Relaxed structures: P63/mmc BaAgSb(0001) on Pnma NdBO3(100)

2 cells of BaAgSb(0001) on 1 of NdBO3(100), with [2-1-10] along [010]; the film is strained by +4.0% and −3.8% in the plane and +0.3% along its normal. The learned potential PET-MAD placed the film on the substrate, for up to three pairs of terminations. DFT then relaxed up to 6 Å on each side of the interface, with the rest of the substrate held and the rest of the film rigid, and the same atoms of each slab alone.

The interface (10 Ag, 14 B, 10 Ba, 14 Nd, 42 O and 10 Sb atoms), relaxed in r2SCAN+rVV10:
100
Lattice="5.0397 0 0 0 8.0757 0 0 0 57.6" pbc="T T F"
O 1.264 0.639 6.847
B 1.259 1.996 6.809
O 0.088 2.725 6.925
O 2.429 2.726 6.939
Nd 3.776 0.86 7.682
Nd 1.258 4.638 7.826
O 2.596 6.688 8.622
O 4.965 6.689 8.623
O 3.781 4.637 8.676
B 3.781 6.014 8.688
O 0.075 1.45 9.72
O 2.444 1.448 9.727
B 1.26 2.129 9.695
O 1.261 3.502 9.838
Nd 1.26 7.421 10.584
Nd 3.78 3.367 10.754
O 3.781 7.54 11.531
O 2.601 5.483 11.625
O 4.958 5.48 11.625
B 3.78 6.183 11.639
B 1.26 1.918 12.682
O 0.076 2.615 12.707
O 2.443 2.615 12.707
O 1.26 0.554 12.779
Nd 1.26 4.724 13.581
Nd 3.78 0.686 13.671
O 3.78 4.592 14.473
O 2.596 6.653 14.545
O 4.963 6.653 14.545
B 3.78 5.956 14.57
B 1.26 2.12 15.53
O 0.076 1.423 15.554
O 2.443 1.423 15.554
O 1.26 3.484 15.627
Nd 1.26 7.389 16.429
Nd 3.78 3.352 16.518
O 3.78 7.522 17.321
O 2.596 5.461 17.393
O 4.963 5.461 17.393
B 3.78 6.158 17.417
B 1.26 1.918 18.378
O 0.076 2.615 18.402
O 2.443 2.615 18.402
O 1.26 0.554 18.474
Nd 1.26 4.724 19.276
Nd 3.78 0.686 19.366
O 3.78 4.592 20.168
O 2.596 6.653 20.241
O 4.963 6.653 20.241
B 3.78 5.956 20.265
B 1.26 2.112 21.234
O 0.078 1.415 21.266
O 2.442 1.415 21.264
O 1.26 3.473 21.318
Nd 1.26 7.379 22.118
Nd 3.781 3.365 22.23
O 2.59 5.45 23.034
O 4.969 5.451 23.034
O 3.778 7.503 22.973
B 3.779 6.131 23.079
B 1.26 1.921 24.108
O 0.078 2.6 24.116
O 2.446 2.592 24.113
O 1.255 0.554 24.24
Nd 3.782 0.633 24.942
Nd 1.261 4.748 24.996
O 3.772 4.591 25.672
O 2.614 6.67 25.709
O 4.947 6.662 25.712
B 3.778 5.926 25.785
Ba 1.26 7.713 27.61
Sb 3.779 1.442 28.852
Ag 1.259 2.646 29.105
Ag 3.779 6.644 29.592
Sb 1.259 5.277 29.715
Ba 3.78 3.894 31.628
Ba 1.26 0.004 31.68
Ag 3.782 1.326 33.959
Sb 1.26 2.627 33.959
Ag 1.262 5.364 33.959
Sb 3.779 6.664 33.959
Ba 3.781 3.98 36.267
Ba 1.261 8.018 36.267
Sb 3.779 1.299 38.577
Ag 1.257 2.6 38.575
Sb 1.259 5.337 38.577
Ag 3.777 6.638 38.575
Ba 3.779 3.983 40.887
Ba 1.259 8.021 40.887
Ag 3.782 1.326 43.197
Sb 1.26 2.627 43.196
Ag 1.262 5.364 43.197
Sb 3.779 6.664 43.196
Ba 3.779 4.004 45.483
Ba 1.258 7.966 45.539
Sb 3.782 1.272 47.65
Ag 1.262 2.537 47.705
Ag 3.777 6.659 47.911
Sb 1.259 5.329 48.029
Ba 3.78 3.83 49.76

The strained slab of P63/mmc BaAgSb(0001) alone (10 Ag, 10 Ba and 10 Sb atoms), relaxed in r2SCAN+rVV10:
30
Lattice="5.0397 0 0 0 8.0757 0 0 0 35.84" pbc="T T F"
Ba 1.274 7.428 6.77
Sb 3.794 0.875 8.452
Ag 1.274 2.172 8.575
Ag 3.795 6.152 8.777
Sb 1.275 4.874 8.856
Ba 3.795 3.502 10.96
Ba 1.274 7.611 11.025
Ag 3.796 0.901 13.302
Sb 1.274 2.201 13.301
Ag 1.277 4.939 13.302
Sb 3.794 6.239 13.301
Ba 3.795 3.555 15.609
Ba 1.275 7.593 15.609
Sb 3.794 0.874 17.92
Ag 1.272 2.174 17.918
Sb 1.274 4.912 17.92
Ag 3.792 6.212 17.918
Ba 3.794 3.558 20.23
Ba 1.274 7.596 20.23
Ag 3.796 0.901 22.539
Sb 1.274 2.201 22.539
Ag 1.277 4.939 22.539
Sb 3.794 6.239 22.539
Ba 3.793 3.579 24.826
Ba 1.273 7.54 24.881
Sb 3.796 0.847 26.993
Ag 1.277 2.111 27.047
Ag 3.791 6.234 27.253
Sb 1.274 4.903 27.372
Ba 3.795 3.405 29.103
